Relaxed point defects in In8Ga6O21 (P63/m)

Each is one defect in a periodic cell, named by the atoms that it adds and removes. Nearby atoms may have rearranged, and its site needn't be the most stable one. Unless it was free, the lattice is the bulk crystal's, which may come from another functional.

Ga in place of one O atom (Ga13In16O41, charge -2, atomic moments summing to 0.8 μB), loosely relaxed in r2SCAN:
70
Lattice="-4.4236 -7.6619 0 -8.8472 0 0 0 0 -12.1405" pbc="T T T"
In -0.019 -0.011 -12.094
In -7.606 -6.605 -11.943
In -10.762 -5.42 -11.929
In -8.162 -3.301 -11.946
Ga -4.46 -2.55 -11.264
O -9.533 -6.89 -11.002
O -3.796 -5.919 -11.036
O -6.902 -4.796 -11.019
O -10.084 -3.575 -11.027
O -7.685 -1.431 -11.02
O -1.864 -0.367 -11.038
O -7.626 -6.602 -9.12
Ga -3.769 -5.877 -9.082
O -10.757 -5.396 -9.124
O -8.161 -3.313 -9.121
Ga -7.648 -1.456 -9.078
Ga -1.874 -0.319 -9.08
O -4.437 -7.654 -8.984
Ga -9.531 -6.867 -9.037
Ga -6.963 -4.809 -9.049
Ga -10.047 -3.621 -9.05
In -4.429 -2.53 -8.957
O -5.123 -4.63 -8.779
O -2.27 -2.113 -8.778
O -5.902 -0.878 -8.765
O -9.436 -6.849 -7.06
O -3.657 -5.883 -7.077
O -7.036 -4.747 -7.066
O -10.068 -3.718 -7.065
O -7.7 -1.558 -7.079
O -1.928 -0.225 -7.073
O -4.426 -2.548 -6.968
In -5.058 -4.421 -6.19
In -2.49 -2.167 -6.183
In -5.728 -1.071 -6.184
In -4.426 -7.661 -6.115
In -7.578 -6.554 -5.941
In -10.735 -5.484 -5.94
In -8.226 -3.286 -5.946
O -11.386 -7.442 -5.039
O -5.57 -6.138 -5.032
O -8.842 -5.103 -5.023
O -3.186 -3.948 -5.037
O -6.248 -2.934 -5.022
O -9.591 -1.753 -5.035
O -3.835 -0.779 -5.023
O -7.447 -6.614 -3.295
O -10.848 -5.585 -3.339
O -8.24 -3.134 -3.303
Ga -11.41 -7.349 -3.086
Ga -5.633 -6.217 -3.087
Ga -3.143 -4.054 -3.139
Ga -6.344 -2.91 -3.11
Ga -9.497 -1.771 -3.091
Ga -3.763 -0.714 -3.112
O 0 -0.001 -3.109
In -8.85 -5.102 -2.921
O -5.035 -4.384 -2.925
O -2.529 -2.194 -2.944
O -5.682 -1.101 -2.924
O -2.869 -4.202 -1.263
O -6.595 -3.067 -1.234
O -3.697 -0.471 -1.223
O -11.465 -7.187 -1.13
O -5.734 -6.338 -1.129
O -9.345 -1.808 -1.134
O -8.843 -5.122 -0.875
In -5.063 -4.524 -0.413
In -2.399 -2.193 -0.41
In -5.793 -0.958 -0.328

In in place of one O atom (Ga12In17O41, charge +1), loosely relaxed in r2SCAN:
70
Lattice="-4.4236 -7.6619 0 -8.8472 0 0 0 0 -12.1405" pbc="T T T"
In -4.432 -7.659 -12.133
In -2.502 -2.189 -12.083
In -5.037 -4.408 -12.046
O -9.457 -6.894 -11.425
O -4.44 -2.537 -11.192
O -3.637 -5.92 -11.135
O -6.988 -4.745 -11.119
O -10.11 -3.685 -11.132
O -7.536 -1.481 -11.066
O -1.978 -0.27 -11.13
Ga -9.567 -6.597 -9.645
O -5.072 -4.698 -9.29
Ga -8.031 -1.562 -9.269
Ga -3.741 -5.984 -9.15
Ga -6.953 -4.774 -9.156
O -2.423 -2.125 -9.211
O -0.178 -0.011 -9.216
O -7.753 -6.498 -9.08
O -10.792 -5.318 -9.051
Ga -10.151 -3.599 -9.14
O -8.286 -3.378 -9.107
In -4.426 -2.753 -9.072
Ga -2.054 -0.276 -9.146
In -5.815 -0.763 -8.21
O -7.644 -1.415 -7.316
O -3.77 -5.893 -7.16
O -6.865 -4.695 -7.188
O -1.928 -0.343 -7.178
O -10.125 -3.606 -7.137
O -9.507 -7.139 -6.758
O -4.398 -2.499 -6.751
In -7.523 -6.543 -6.164
In -10.749 -5.484 -6.158
In -8.189 -3.264 -6.201
In -4.446 -7.646 -6.084
In -5.028 -4.381 -5.953
In -2.444 -2.193 -5.949
In -5.522 -1.108 -5.363
O -8.817 -5.098 -5.193
O -9.384 -1.805 -5.058
O -5.686 -6.189 -5.02
O -3.069 -4.111 -4.971
O -6.428 -2.975 -4.965
O -11.461 -7.32 -4.947
O -3.52 -0.627 -4.85
In -8.848 -5.094 -3.137
O -5.06 -4.352 -3.124
O -2.437 -2.272 -3.081
O -5.602 -1.113 -3.134
Ga -11.46 -7.339 -3.021
Ga -5.627 -6.171 -3.05
Ga -3.18 -4.033 -3.022
O -8.186 -3.127 -2.984
Ga -6.323 -2.934 -2.98
Ga -9.464 -1.789 -3.021
Ga -3.612 -0.76 -2.961
O -0.059 -0.001 -3.031
O -10.881 -5.547 -2.877
O -7.437 -6.611 -2.842
O -11.407 -7.448 -1.116
O -5.556 -6.134 -1.067
O -8.831 -5.047 -1.06
O -3.221 -3.957 -1.082
O -6.312 -2.954 -1.069
O -3.746 -0.797 -1.095
O -9.49 -1.784 -1.022
In -10.782 -5.459 -0.279
In -7.515 -6.537 -0.238
In -5.661 -1.141 -0.136
In -8.221 -3.284 -0.04

In in place of one O atom (Ga12In17O41, charge +3), loosely relaxed in r2SCAN:
70
Lattice="-4.4236 -7.6619 0 -8.8472 0 0 0 0 -12.1405" pbc="T T T"
In -7.585 -6.576 -12.097
In -10.735 -5.469 -12.115
O -3.808 -5.874 -11.167
O -10.048 -3.593 -11.19
O -9.493 -7.008 -11.101
O -6.904 -4.72 -11.08
O -7.525 -1.484 -11.148
O -1.945 -0.399 -11.072
In -4.614 -2.317 -10.259
Ga -3.804 -6.012 -9.286
O -10.773 -5.416 -9.268
O -4.946 -4.348 -9.263
Ga -9.947 -3.647 -9.314
O -2.582 -2.272 -9.248
Ga -7.572 -1.456 -9.16
O -0.054 -0.073 -9.175
Ga -9.495 -6.9 -9.134
O -7.581 -6.549 -9.075
Ga -6.868 -4.749 -9.112
Ga -1.956 -0.407 -9.089
O -8.144 -3.29 -9.047
O -5.709 -1.061 -9.023
In -3.417 -3.73 -7.914
O -3.765 -5.749 -7.259
O -9.533 -6.864 -7.188
O -6.822 -4.684 -7.155
O -10.248 -3.647 -7.249
O -7.636 -1.396 -7.191
O -1.945 -0.449 -7.137
O -4.44 -2.54 -6.705
In -8.248 -3.237 -6.273
In -7.591 -6.534 -6.249
In -5.756 -1.025 -6.151
In -4.458 -7.64 -6.133
In -10.714 -5.504 -5.977
In -5.214 -4.335 -5.629
In -2.566 -2.039 -5.632
O -8.791 -5.022 -5.184
O -11.43 -7.296 -5.053
O -5.73 -6.277 -5.046
O -3.133 -4.062 -5.008
O -6.489 -2.783 -4.963
O -9.425 -1.838 -5.027
O -3.926 -0.539 -4.976
O -5.107 -4.371 -3.19
O -2.556 -2.172 -3.186
O -4.442 -7.654 -3.095
Ga -11.448 -7.272 -3.096
O -10.868 -5.482 -3.103
In -8.832 -5.086 -3.08
Ga -6.346 -2.838 -3.058
Ga -9.469 -1.773 -3.067
O -7.491 -6.642 -2.99
Ga -5.682 -6.25 -3.042
Ga -3.197 -4.017 -3.035
Ga -3.816 -0.687 -3.048
O -5.72 -1.023 -2.893
O -8.188 -3.132 -2.848
O -11.478 -7.188 -1.121
O -5.693 -6.231 -1.085
O -3.184 -3.976 -1.084
O -6.224 -2.951 -1.095
O -9.501 -1.766 -1.11
O -3.767 -0.75 -1.088
O -8.852 -5.148 -0.965
In -5.769 -0.978 -0.38
In -5.072 -4.471 -0.126
In -8.164 -3.274 -0.132
In -2.465 -2.167 -0.137
In -0.028 -0.03 -0.001

In in place of one O atom (Ga12In17O41, charge +5), loosely relaxed in r2SCAN:
70
Lattice="-4.4236 -7.6619 0 -8.8472 0 0 0 0 -12.1405" pbc="T T T"
In -7.523 -6.661 -12.107
In -10.747 -5.445 -12.071
In -2.346 -2.166 -12.109
In -8.794 -0.087 -12.071
O -9.941 -3.659 -11.176
O -9.373 -7.578 -11.072
O -3.773 -5.905 -11.065
O -7.008 -4.825 -11.131
O -1.825 -0.348 -11.079
O -7.673 -1.557 -10.895
In -5.591 -2.009 -10.497
O -5.151 -3.909 -9.665
O -2.509 -2.208 -9.553
O -10.587 -5.545 -9.454
Ga -9.95 -3.698 -9.289
Ga -3.593 -6.067 -9.218
Ga -6.898 -4.753 -9.174
Ga -9.428 -6.989 -9.078
O -7.581 -6.578 -9.118
Ga -1.961 -0.391 -9.079
O -4.529 -7.637 -9.025
O -8.176 -3.326 -8.902
Ga -7.803 -1.433 -8.923
O -5.915 -0.983 -8.763
In -3.657 -3.353 -8.32
O -3.78 -5.366 -7.496
O -10.394 -3.59 -7.335
O -9.513 -6.81 -7.157
O -6.789 -4.771 -7.233
O -1.967 -0.493 -7.091
O -7.77 -1.396 -7.034
O -4.437 -2.489 -6.734
In -8.268 -3.329 -6.347
In -7.586 -6.559 -6.202
In -5.772 -0.985 -6.202
In -10.785 -5.404 -6.118
In -5.144 -4.366 -5.874
In -0.132 -0.115 -5.872
In -2.562 -2.16 -5.676
O -8.837 -5.02 -5.196
O -11.434 -7.219 -5.113
O -6.473 -2.861 -5.112
O -5.69 -6.202 -5.022
O -3.215 -4.109 -4.954
O -3.884 -0.595 -4.99
O -9.416 -2.023 -4.934
Ga -6.291 -2.861 -3.308
Ga -11.485 -7.202 -3.188
O -2.481 -2.239 -3.158
O -0.025 -0.027 -3.193
In -8.83 -5.084 -3.087
Ga -3.641 -0.713 -3.134
O -7.459 -6.616 -3.024
Ga -5.652 -6.209 -3.012
O -10.878 -5.442 -3.012
Ga -3.212 -3.992 -2.955
Ga -9.407 -1.843 -2.991
O -5.704 -1.06 -2.98
O -5.122 -4.291 -2.93
O -7.978 -3.185 -2.625
O -3.541 -0.802 -1.17
O -11.534 -7.137 -1.144
O -5.619 -6.307 -1.084
O -9.403 -1.814 -1.068
O -8.89 -5.315 -0.938
O -3.176 -3.92 -0.913
In -5.572 -0.761 -0.862
O -5.913 -2.741 -0.363
In -5.037 -4.609 -0.06
In -8.119 -3.333 -0.133

In in place of one O atom (Ga12In17O41, charge -1), loosely relaxed in r2SCAN:
70
Lattice="-4.4236 -7.6619 0 -8.8472 0 0 0 0 -12.1405" pbc="T T T"
In -4.478 -7.633 -12.107
In -7.581 -6.559 -12.132
In -10.787 -5.477 -12.123
In -8.272 -3.289 -12.074
O -4.438 -2.524 -11.349
O -6.88 -4.732 -11.171
O -10.259 -3.631 -11.166
O -9.485 -6.966 -11.148
O -3.8 -5.782 -11.127
O -7.672 -1.452 -11.149
O -1.982 -0.388 -11.136
In -3.565 -2.728 -9.448
Ga -9.283 -6.968 -9.197
O -7.466 -6.481 -9.151
O -8.273 -3.65 -9.235
Ga -8.108 -1.646 -9.22
O -4.404 -7.445 -9.13
Ga -3.705 -5.769 -9.096
O -10.643 -5.633 -9.102
Ga -6.816 -4.722 -9.14
O -5.004 -4.388 -9.09
Ga -10.089 -3.811 -9.063
O -1.113 -1.928 -9.082
Ga -1.801 -0.224 -9.119
In -5.77 -1.567 -8.526
O -3.798 -5.789 -7.096
O -6.948 -4.714 -7.109
O -10.181 -3.685 -7.083
O -1.975 -0.33 -7.13
O -9.534 -7.05 -7.002
O -4.605 -2.432 -6.921
O -7.616 -1.424 -6.928
In -4.484 -7.632 -6.082
In -7.61 -6.552 -6.108
In -10.787 -5.495 -6.086
In -5.094 -4.365 -6.073
In -8.26 -3.266 -6.076
In -2.573 -2.173 -6.102
In -5.738 -1.061 -5.596
O -8.879 -5.105 -5.111
O -5.703 -6.183 -5.022
O -3.216 -3.959 -5.004
O -9.592 -1.808 -4.999
O -11.483 -7.22 -4.94
O -6.391 -2.995 -4.924
O -3.725 -0.71 -4.934
Ga -5.68 -6.198 -3.06
O -10.918 -5.485 -3.058
Ga -3.246 -4.008 -3.074
Ga -9.529 -1.771 -3.061
O -5.719 -1.057 -3.145
O -4.47 -7.65 -3.049
Ga -11.467 -7.281 -2.996
O -7.499 -6.622 -3.045
In -8.888 -5.087 -3.032
O -5.121 -4.373 -2.999
O -8.24 -3.127 -3.045
Ga -6.368 -2.902 -3.007
Ga -3.772 -0.715 -3.028
O -2.563 -2.204 -2.918
O -11.416 -7.3 -1.07
O -5.694 -6.225 -1.091
O -3.192 -4.059 -1.138
O -6.391 -2.883 -1.097
O -9.472 -1.782 -1.095
O -3.869 -0.659 -1.13
O -8.876 -5.103 -0.956
In -2.544 -2.173 -0.284
In -5.077 -4.381 -0.124
In -5.75 -1.081 -0.07

In in place of one O atom (Ga12In17O41, charge -3), loosely relaxed in r2SCAN:
70
Lattice="-4.4236 -7.6619 0 -8.8472 0 0 0 0 -12.1405" pbc="T T T"
In -13.191 -7.61 -12.085
In -10.67 -5.532 -12.117
In -8.305 -3.255 -11.959
In -7.626 -6.612 -11.849
In -3.585 -3.298 -11.242
O -9.539 -7.008 -10.966
O -6.974 -4.737 -10.986
O -7.652 -1.463 -10.983
O -1.753 -0.211 -10.986
O -3.555 -6.041 -10.932
O -10.021 -3.856 -10.891
O -7.663 -6.6 -9.109
In -4.543 -2.491 -9.095
Ga -1.867 -0.293 -9.057
Ga -9.556 -6.865 -8.999
Ga -3.754 -5.877 -9.033
Ga -7.01 -4.807 -9.024
Ga -10.063 -3.654 -8.964
O -8.183 -3.304 -9.042
Ga -7.689 -1.465 -9.036
O -4.43 -7.649 -8.886
O -10.756 -5.432 -8.919
O -5.17 -4.661 -8.788
O -2.262 -2.087 -8.793
O -5.908 -0.91 -8.81
O -4.466 -2.544 -7.058
O -7.703 -1.57 -7.072
O -1.965 -0.184 -7.061
O -9.47 -6.879 -7.024
O -3.706 -5.849 -7.017
O -7.082 -4.751 -7.048
O -10.118 -3.704 -7.014
In -5.091 -4.403 -6.212
In -2.538 -2.136 -6.223
In -5.742 -1.1 -6.161
In -4.463 -7.657 -6.116
In -7.622 -6.517 -5.897
In -10.785 -5.506 -5.889
In -8.262 -3.28 -5.931
O -11.458 -7.545 -5.068
O -9.628 -1.747 -5.061
O -3.855 -0.755 -5.06
O -5.611 -6.104 -5.013
O -8.907 -5.063 -4.997
O -3.228 -3.851 -5.022
O -6.259 -2.986 -5.03
O -10.99 -5.685 -3.525
O -7.544 -6.506 -3.301
O -8.25 -3.109 -3.309
Ga -3.136 -4.021 -3.158
Ga -3.863 -0.587 -3.154
O -4.456 -7.614 -3.138
Ga -11.439 -7.42 -3.083
Ga -5.698 -6.193 -3.084
Ga -6.361 -2.899 -3.119
Ga -9.486 -1.723 -3.144
O -5.701 -1.129 -3.057
O -2.563 -1.979 -2.965
In -9.065 -5.013 -2.869
O -5.014 -4.352 -2.837
O -10.898 -4.091 -1.643
O -6.654 -2.921 -1.209
O -9.239 -1.681 -1.168
O -3.934 -0.342 -1.234
O -11.34 -7.291 -1.115
O -5.803 -6.404 -1.145
O -8.664 -5.147 -0.857
In -2.408 -1.847 -0.745
In -5.407 -4.477 -0.429
In -5.665 -1.18 -0.045

In in place of one O atom (Ga12In17O41, charge +2, atomic moments summing to 0.8 μB), loosely relaxed in r2SCAN:
70
Lattice="-4.4236 -7.6619 0 -8.8472 0 0 0 0 -12.1405" pbc="T T T"
In -4.434 -7.66 -12.134
In -5.044 -4.406 -12.123
In -8.218 -3.29 -12.138
O -9.466 -6.928 -11.382
O -4.437 -2.535 -11.212
O -3.686 -5.889 -11.117
O -6.958 -4.755 -11.104
O -10.132 -3.695 -11.115
O -7.52 -1.468 -11.051
O -1.969 -0.303 -11.114
Ga -9.47 -6.66 -9.604
Ga -8.026 -1.578 -9.26
O -5.071 -4.663 -9.18
In -4.335 -2.763 -9.162
O -2.365 -2.14 -9.156
O -0.137 -0.007 -9.189
O -7.697 -6.511 -9.063
Ga -3.748 -5.964 -9.144
O -10.748 -5.428 -9.068
Ga -6.945 -4.769 -9.142
Ga -10.141 -3.661 -9.13
O -8.282 -3.394 -9.129
Ga -2.007 -0.289 -9.143
In -5.77 -0.833 -8.124
O -7.627 -1.428 -7.314
O -3.761 -5.884 -7.16
O -6.904 -4.692 -7.175
O -1.932 -0.332 -7.175
O -10.135 -3.642 -7.146
O -4.474 -2.427 -6.942
O -9.528 -7.115 -6.756
In -8.205 -3.264 -6.159
In -4.453 -7.638 -6.086
In -7.535 -6.54 -6.128
In -10.777 -5.467 -6.089
In -5.047 -4.367 -6.04
In -2.469 -2.177 -6.047
In -5.55 -1.072 -5.314
O -8.835 -5.095 -5.165
O -9.413 -1.803 -5.079
O -5.685 -6.17 -5.033
O -3.148 -4.014 -5.023
O -6.379 -2.958 -4.991
O -11.481 -7.294 -4.941
O -3.539 -0.682 -4.877
Ga -5.637 -6.175 -3.065
In -8.853 -5.087 -3.102
O -5.067 -4.357 -3.095
O -5.617 -1.091 -3.107
Ga -11.476 -7.309 -3.005
O -10.898 -5.512 -2.96
Ga -3.197 -4.009 -3.047
O -8.174 -3.126 -3.032
Ga -6.316 -2.935 -2.987
O -2.433 -2.264 -3.042
Ga -9.459 -1.793 -3.031
Ga -3.607 -0.762 -2.965
O -0.063 -0.004 -3.033
O -7.45 -6.619 -2.896
O -11.407 -7.394 -1.101
O -5.584 -6.162 -1.074
O -3.213 -3.969 -1.088
O -6.329 -2.948 -1.069
O -3.751 -0.786 -1.091
O -8.839 -5.062 -1.027
O -9.456 -1.802 -1.021
In -7.517 -6.551 -0.202
In -10.789 -5.455 -0.214
In -5.676 -1.132 -0.155
In -2.488 -2.194 -0.002

In in place of one O atom (Ga12In17O41, charge +4, atomic moments summing to 0.8 μB), loosely relaxed in r2SCAN:
70
Lattice="-4.4236 -7.6619 0 -8.8472 0 0 0 0 -12.1405" pbc="T T T"
In -7.592 -6.599 -12.11
In -10.734 -5.466 -12.103
In -8.863 -0.042 -12.092
O -3.812 -5.863 -11.163
O -10.045 -3.581 -11.193
O -9.491 -7.052 -11.098
O -6.89 -4.737 -11.091
O -7.466 -1.503 -11.138
O -1.963 -0.425 -11.078
In -4.648 -2.271 -10.163
Ga -3.798 -6.015 -9.287
O -10.77 -5.411 -9.292
O -4.943 -4.279 -9.311
Ga -9.953 -3.646 -9.318
O -2.644 -2.273 -9.282
O -0.065 -0.078 -9.241
Ga -9.494 -6.87 -9.129
O -7.582 -6.54 -9.084
Ga -6.873 -4.739 -9.125
O -8.149 -3.286 -9.064
Ga -7.593 -1.454 -9.144
Ga -1.967 -0.4 -9.096
O -5.736 -1.024 -8.995
In -3.42 -3.745 -7.903
O -3.783 -5.758 -7.297
O -10.251 -3.631 -7.276
O -9.534 -6.85 -7.188
O -6.812 -4.674 -7.173
O -7.65 -1.383 -7.19
O -1.939 -0.451 -7.153
O -4.446 -2.53 -6.723
In -7.589 -6.531 -6.264
In -8.242 -3.233 -6.273
In -4.464 -7.643 -6.1
In -5.757 -1.017 -6.148
In -10.709 -5.495 -5.973
In -5.223 -4.324 -5.627
In -2.569 -2.037 -5.642
O -8.785 -5.017 -5.187
O -11.423 -7.281 -5.054
O -5.747 -6.267 -5.047
O -3.142 -4.06 -5.016
O -6.483 -2.772 -4.958
O -9.43 -1.858 -5.027
O -3.919 -0.544 -4.972
O -5.106 -4.379 -3.166
O -2.54 -2.18 -3.15
O -4.441 -7.659 -3.137
Ga -11.456 -7.255 -3.098
O -10.871 -5.464 -3.087
In -8.828 -5.094 -3.079
Ga -6.331 -2.841 -3.053
Ga -9.44 -1.782 -3.071
Ga -5.69 -6.267 -3.047
Ga -3.201 -4.01 -3.027
Ga -3.814 -0.705 -3.049
O -7.502 -6.663 -2.95
O -5.725 -1.016 -2.871
O -8.162 -3.148 -2.829
O -11.504 -7.163 -1.121
O -5.695 -6.285 -1.087
O -6.184 -2.953 -1.059
O -9.438 -1.759 -1.107
O -3.775 -0.8 -1.055
O -8.857 -5.158 -0.953
O -3.202 -3.96 -1.042
In -5.792 -0.956 -0.423
In -5.085 -4.528 -0.162
In -2.406 -2.167 -0.185
In -8.142 -3.29 -0.123

In in place of one O atom (Ga12In17O41, charge -2, atomic moments summing to 0.8 μB), loosely relaxed in r2SCAN:
70
Lattice="-4.4236 -7.6619 0 -8.8472 0 0 0 0 -12.1405" pbc="T T T"
In -13.214 -7.624 -12.075
In -7.598 -6.608 -11.868
In -8.312 -3.247 -11.945
In -3.569 -3.509 -11.13
O -9.516 -7.004 -10.975
O -6.955 -4.719 -11.022
O -7.605 -1.459 -11
O -1.8 -0.314 -11.025
O -3.554 -6.015 -10.941
O -10.141 -3.781 -10.937
O -7.639 -6.589 -9.144
O -8.206 -3.304 -9.112
In -4.536 -2.432 -9.084
Ga -1.867 -0.299 -9.069
O -4.436 -7.652 -8.955
Ga -9.537 -6.846 -9.002
Ga -3.748 -5.885 -9.01
O -10.741 -5.415 -8.95
Ga -6.994 -4.794 -9.044
Ga -7.686 -1.461 -9.043
Ga -10.071 -3.641 -8.95
O -5.159 -4.652 -8.802
O -2.278 -2.086 -8.797
O -5.912 -0.882 -8.823
O -7.083 -4.73 -7.075
O -7.705 -1.556 -7.085
O -1.946 -0.19 -7.072
O -9.462 -6.868 -7.039
O -3.703 -5.863 -7.026
O -10.114 -3.692 -7.01
O -4.466 -2.53 -7.049
In -5.09 -4.397 -6.225
In -2.536 -2.133 -6.202
In -5.742 -1.084 -6.153
In -4.46 -7.656 -6.09
In -7.613 -6.513 -5.935
In -10.776 -5.495 -5.894
In -8.257 -3.271 -5.94
O -11.443 -7.497 -5.059
O -3.844 -0.742 -5.065
O -5.618 -6.097 -5.015
O -8.888 -5.065 -5.006
O -3.232 -3.877 -5.022
O -6.267 -2.972 -5.031
O -9.613 -1.756 -5.038
O -10.956 -5.655 -3.45
O -7.532 -6.529 -3.265
O -8.24 -3.109 -3.252
Ga -3.141 -4.016 -3.153
Ga -3.851 -0.603 -3.161
O -4.448 -7.624 -3.12
Ga -11.432 -7.406 -3.078
Ga -5.693 -6.207 -3.093
Ga -6.356 -2.876 -3.123
Ga -9.491 -1.73 -3.113
O -5.692 -1.113 -3.058
O -2.569 -2.009 -2.969
In -9.013 -5.029 -2.89
O -5.032 -4.348 -2.829
O -11.043 -4.063 -1.534
O -6.611 -2.865 -1.175
O -3.918 -0.387 -1.211
O -11.356 -7.316 -1.11
O -5.795 -6.402 -1.138
O -9.307 -1.716 -1.125
O -8.684 -5.129 -0.862
In -2.483 -1.924 -0.718
In -5.385 -4.457 -0.501
In -10.645 -5.586 -0.014
In -5.66 -1.158 -0.041
